Relaxed structures from a DFT study of CH3N(C)CH adsorbed on Ni(111)

They can include metastable forms and reference structures, such as a clean host or a free molecule. Learned potentials proposed many of the starting structures, and made any amorphous part.

A slab (C3H4NNi64, net moment 37.2 μB), relaxed in rev-vdW-DF2 with the first 32 atoms held:
72
Lattice="9.8909 0 0 -4.9455 8.5658 0 0 0 22.5" pbc="T T F"
Ni 0 0 6
Ni 2.473 0 6
Ni 4.946 0 6
Ni 7.418 0 6
Ni -1.236 2.141 6
Ni 1.236 2.141 6
Ni 3.709 2.141 6
Ni 6.182 2.141 6
Ni -2.473 4.283 6
Ni 0 4.283 6
Ni 2.473 4.283 6
Ni 4.946 4.283 6
Ni -3.709 6.424 6
Ni -1.236 6.424 6
Ni 1.236 6.424 6
Ni 3.709 6.424 6
Ni 0 1.428 8.019
Ni 2.473 1.428 8.019
Ni 4.946 1.428 8.019
Ni 7.418 1.428 8.019
Ni -1.236 3.569 8.019
Ni 1.236 3.569 8.019
Ni 3.709 3.569 8.019
Ni 6.182 3.569 8.019
Ni -2.473 5.71 8.019
Ni 0 5.71 8.019
Ni 2.473 5.71 8.019
Ni 4.946 5.71 8.019
Ni -3.709 7.852 8.019
Ni -1.236 7.852 8.019
Ni 1.236 7.852 8.019
Ni 3.709 7.852 8.019
Ni 1.244 0.71 10.026
Ni 3.716 0.704 10.026
Ni 6.183 0.702 10.028
Ni 8.656 0.71 10.033
Ni -0.004 2.86 10.021
Ni 2.467 2.861 10.013
Ni 4.954 2.853 10.02
Ni 7.421 2.854 10.025
Ni -1.229 4.999 10.031
Ni 1.249 4.996 10.049
Ni 3.71 4.983 10.043
Ni -2.467 7.122 10.027
Ni 2.476 7.13 10.032
Ni 4.953 7.127 10.03
Ni 6.175 4.978 10.053
Ni 0.008 7.154 10.067
Ni -1.224 2.138 12.026
Ni 1.189 2.124 12.009
Ni 3.617 2.107 11.991
Ni -2.45 4.281 12.024
Ni 0.018 4.278 12.033
Ni -3.698 6.408 12.035
Ni -1.223 6.417 12.039
Ni 1.254 6.407 12.039
Ni 3.719 6.438 12.023
Ni -2.506 8.516 12.014
Ni 2.511 8.537 12.031
Ni -4.938 8.553 12.031
Ni 6.244 2.133 12.051
Ni 2.5 4.25 12.133
Ni 4.957 4.302 12.133
Ni 0.013 8.546 12.205
C 4.979 1.519 13.205
C 3.936 3.61 13.561
N 4.284 2.338 14.085
H 3.44 4.213 14.343
H 2.606 1.569 15.108
C 3.665 1.804 15.303
H 4.196 0.89 15.589
H 3.741 2.554 16.101

A slab (C3H4NNi64, net moment 37.3 μB), relaxed in rev-vdW-DF2 with the first 32 atoms held:
72
Lattice="9.8909 0 0 -4.9455 8.5658 0 0 0 22.5" pbc="T T F"
Ni 0 0 6
Ni 2.473 0 6
Ni 4.946 0 6
Ni 7.418 0 6
Ni -1.236 2.141 6
Ni 1.236 2.141 6
Ni 3.709 2.141 6
Ni 6.182 2.141 6
Ni -2.473 4.283 6
Ni 0 4.283 6
Ni 2.473 4.283 6
Ni 4.946 4.283 6
Ni -3.709 6.424 6
Ni -1.236 6.424 6
Ni 1.236 6.424 6
Ni 3.709 6.424 6
Ni 0 1.428 8.019
Ni 2.473 1.428 8.019
Ni 4.946 1.428 8.019
Ni 7.418 1.428 8.019
Ni -1.236 3.569 8.019
Ni 1.236 3.569 8.019
Ni 3.709 3.569 8.019
Ni 6.182 3.569 8.019
Ni -2.473 5.71 8.019
Ni 0 5.71 8.019
Ni 2.473 5.71 8.019
Ni 4.946 5.71 8.019
Ni -3.709 7.852 8.019
Ni -1.236 7.852 8.019
Ni 1.236 7.852 8.019
Ni 3.709 7.852 8.019
Ni 1.223 0.718 10.002
Ni 3.728 0.717 10.016
Ni 6.181 0.705 10.04
Ni 8.65 0.709 10.022
Ni 2.486 2.844 10.049
Ni -0.002 2.856 10.02
Ni 7.414 2.857 10.026
Ni -1.235 4.994 10.018
Ni 1.242 4.994 10.033
Ni 3.718 4.992 10.035
Ni -2.467 7.136 10.006
Ni 2.485 7.133 10.033
Ni 4.943 2.851 10.053
Ni 6.188 5.006 10.057
Ni 0.009 7.141 10.053
Ni 4.968 7.127 10.06
Ni 9.851 0.014 12.015
Ni 2.425 0.077 11.965
Ni -1.232 2.136 12.025
Ni 6.21 2.141 12.023
Ni 1.206 2.176 12.017
Ni 7.431 4.247 12.027
Ni 0.017 4.275 12.025
Ni 2.496 4.266 12.04
Ni 4.952 4.273 12.043
Ni 1.274 6.406 12.031
Ni 3.727 6.411 12.042
Ni 2.478 8.553 12.031
Ni 4.981 0.008 12.144
Ni -1.185 6.383 12.054
Ni 3.714 2.104 12.155
Ni -3.695 6.423 12.206
C -2.355 7.201 13.19
C 3.879 0.567 13.581
N -1.968 8.173 14.106
H 4.168 1.28 14.374
H 1.432 0.545 15.195
C -2.701 8.383 15.357
H -3.127 7.424 15.674
H 2.938 0.196 16.118

A slab (C3H4NNi64, net moment 37.3 μB), relaxed in rev-vdW-DF2 with the first 32 atoms held:
72
Lattice="9.8909 0 0 -4.9455 8.5658 0 0 0 22.5" pbc="T T F"
Ni 0 0 6
Ni 2.473 0 6
Ni 4.946 0 6
Ni 7.418 0 6
Ni -1.236 2.141 6
Ni 1.236 2.141 6
Ni 3.709 2.141 6
Ni 6.182 2.141 6
Ni -2.473 4.283 6
Ni 0 4.283 6
Ni 2.473 4.283 6
Ni 4.946 4.283 6
Ni -3.709 6.424 6
Ni -1.236 6.424 6
Ni 1.236 6.424 6
Ni 3.709 6.424 6
Ni 0 1.428 8.019
Ni 2.473 1.428 8.019
Ni 4.946 1.428 8.019
Ni 7.418 1.428 8.019
Ni -1.236 3.569 8.019
Ni 1.236 3.569 8.019
Ni 3.709 3.569 8.019
Ni 6.182 3.569 8.019
Ni -2.473 5.71 8.019
Ni 0 5.71 8.019
Ni 2.473 5.71 8.019
Ni 4.946 5.71 8.019
Ni -3.709 7.852 8.019
Ni -1.236 7.852 8.019
Ni 1.236 7.852 8.019
Ni 3.709 7.852 8.019
Ni 3.706 0.717 10.026
Ni 6.183 0.72 10.023
Ni 0.008 2.85 10.035
Ni 7.429 2.847 10.033
Ni 4.952 2.861 10.04
Ni -1.231 4.993 10.033
Ni 1.253 4.991 10.049
Ni 3.716 4.979 10.015
Ni -2.469 7.138 10.018
Ni -0.002 7.139 10.021
Ni 2.462 7.148 10.001
Ni 4.95 7.134 10.006
Ni 1.231 0.704 10.057
Ni 8.675 0.7 10.06
Ni 2.475 2.859 10.053
Ni 6.184 4.987 10.053
Ni 2.51 0.007 12.027
Ni 4.952 -0.001 12.025
Ni 7.386 0.028 12.015
Ni -1.216 2.133 12.042
Ni 1.248 2.142 12.043
Ni 3.723 2.117 12.023
Ni 6.195 2.144 12.031
Ni -2.438 4.26 12.032
Ni 0.026 4.272 12.04
Ni -1.221 6.414 12.025
Ni 1.191 6.433 12.017
Ni 3.619 6.428 11.964
Ni 4.955 4.249 12.145
Ni -3.647 6.401 12.054
Ni 2.507 4.298 12.154
Ni -4.937 8.556 12.205
C 4.949 7.006 13.19
C 3.92 4.925 13.581
N 4.298 6.187 14.104
H 3.446 4.32 14.375
H 2.699 7.039 15.185
C 3.741 6.719 15.35
H 4.342 7.581 15.661
H 3.773 5.935 16.119

A slab (C3H4NNi64, net moment 37.6 μB), relaxed in rev-vdW-DF2 with the first 32 atoms held:
72
Lattice="9.8909 0 0 -4.9455 8.5658 0 0 0 22.5" pbc="T T F"
Ni 0 0 6
Ni 2.473 0 6
Ni 4.946 0 6
Ni 7.418 0 6
Ni -1.236 2.141 6
Ni 1.236 2.141 6
Ni 3.709 2.141 6
Ni 6.182 2.141 6
Ni -2.473 4.283 6
Ni 0 4.283 6
Ni 2.473 4.283 6
Ni 4.946 4.283 6
Ni -3.709 6.424 6
Ni -1.236 6.424 6
Ni 1.236 6.424 6
Ni 3.709 6.424 6
Ni 0 1.428 8.019
Ni 2.473 1.428 8.019
Ni 4.946 1.428 8.019
Ni 7.418 1.428 8.019
Ni -1.236 3.569 8.019
Ni 1.236 3.569 8.019
Ni 3.709 3.569 8.019
Ni 6.182 3.569 8.019
Ni -2.473 5.71 8.019
Ni 0 5.71 8.019
Ni 2.473 5.71 8.019
Ni 4.946 5.71 8.019
Ni -3.709 7.852 8.019
Ni -1.236 7.852 8.019
Ni 1.236 7.852 8.019
Ni 3.709 7.852 8.019
Ni 1.236 0.727 10.04
Ni 3.715 0.711 9.996
Ni 8.653 0.712 10.034
Ni 2.462 2.849 10.04
Ni 7.431 2.847 10.03
Ni 4.962 2.855 10.007
Ni -1.223 4.989 10.03
Ni 1.238 4.998 10.034
Ni 3.71 4.987 10.034
Ni 6.191 4.991 10.026
Ni -2.464 7.124 10.007
Ni 2.475 7.137 10.035
Ni 4.954 7.142 10.034
Ni 6.17 0.704 10.06
Ni 0.024 2.842 10.07
Ni 0.002 7.153 10.06
Ni 8.653 2.136 12.036
Ni 3.746 2.187 11.997
Ni 6.214 2.159 12.027
Ni -2.466 4.279 12.03
Ni 0.003 4.287 12.036
Ni 2.473 4.303 12.034
Ni 4.959 4.295 12.021
Ni -1.235 6.388 12.027
Ni 1.241 6.431 12.041
Ni 3.711 6.423 12.034
Ni 6.178 6.406 12.021
Ni -2.494 8.511 11.995
Ni 2.469 8.558 12.041
Ni 4.928 8.556 12.034
Ni 0.002 8.564 12.232
Ni 1.238 2.14 12.259
C 3.588 0.783 13.182
C 1.718 1.855 14.004
N 2.85 1.202 14.32
H 1.14 2.181 14.882
C 3.335 0.908 15.667
H 4.329 1.358 15.797
H -1.528 8.384 15.79
H 2.633 1.32 16.4

A slab (C3H4NNi64, net moment 37.4 μB), relaxed in rev-vdW-DF2 with the first 32 atoms held:
72
Lattice="9.8909 0 0 -4.9455 8.5658 0 0 0 22.5" pbc="T T F"
Ni 0 0 6
Ni 2.473 0 6
Ni 4.946 0 6
Ni 7.418 0 6
Ni -1.236 2.141 6
Ni 1.236 2.141 6
Ni 3.709 2.141 6
Ni 6.182 2.141 6
Ni -2.473 4.283 6
Ni 0 4.283 6
Ni 2.473 4.283 6
Ni 4.946 4.283 6
Ni -3.709 6.424 6
Ni -1.236 6.424 6
Ni 1.236 6.424 6
Ni 3.709 6.424 6
Ni 0 1.428 8.019
Ni 2.473 1.428 8.019
Ni 4.946 1.428 8.019
Ni 7.418 1.428 8.019
Ni -1.236 3.569 8.019
Ni 1.236 3.569 8.019
Ni 3.709 3.569 8.019
Ni 6.182 3.569 8.019
Ni -2.473 5.71 8.019
Ni 0 5.71 8.019
Ni 2.473 5.71 8.019
Ni 4.946 5.71 8.019
Ni -3.709 7.852 8.019
Ni -1.236 7.852 8.019
Ni 1.236 7.852 8.019
Ni 3.709 7.852 8.019
Ni 1.249 0.711 10.034
Ni 6.186 0.711 9.996
Ni 8.666 0.725 10.04
Ni 2.468 2.847 10.03
Ni 7.439 2.849 10.038
Ni 4.937 2.856 10.006
Ni -1.227 4.999 10.035
Ni 1.233 4.989 10.03
Ni 3.709 4.991 10.025
Ni 6.191 4.987 10.034
Ni -2.463 7.138 10.035
Ni 2.476 7.124 10.008
Ni 4.948 7.142 10.033
Ni 3.731 0.706 10.06
Ni -0.014 2.84 10.071
Ni 0.01 7.154 10.06
Ni 1.25 2.134 12.037
Ni 3.69 2.16 12.027
Ni 6.163 2.189 11.992
Ni -2.46 4.303 12.033
Ni 0.008 4.284 12.037
Ni 2.478 4.278 12.029
Ni 4.944 4.295 12.022
Ni -3.696 6.423 12.032
Ni -1.224 6.43 12.043
Ni 1.251 6.386 12.027
Ni 3.729 6.406 12.021
Ni 2.508 8.514 11.995
Ni -4.912 8.551 12.034
Ni -2.454 8.56 12.042
Ni 0.013 8.562 12.228
Ni -1.227 2.137 12.26
C 6.309 0.787 13.18
C 8.18 1.853 14.004
N 7.044 1.205 14.318
H -1.133 2.177 14.883
C 6.551 0.92 15.665
H 5.566 1.391 15.797
H 1.501 8.399 15.786
H 7.263 1.315 16.399
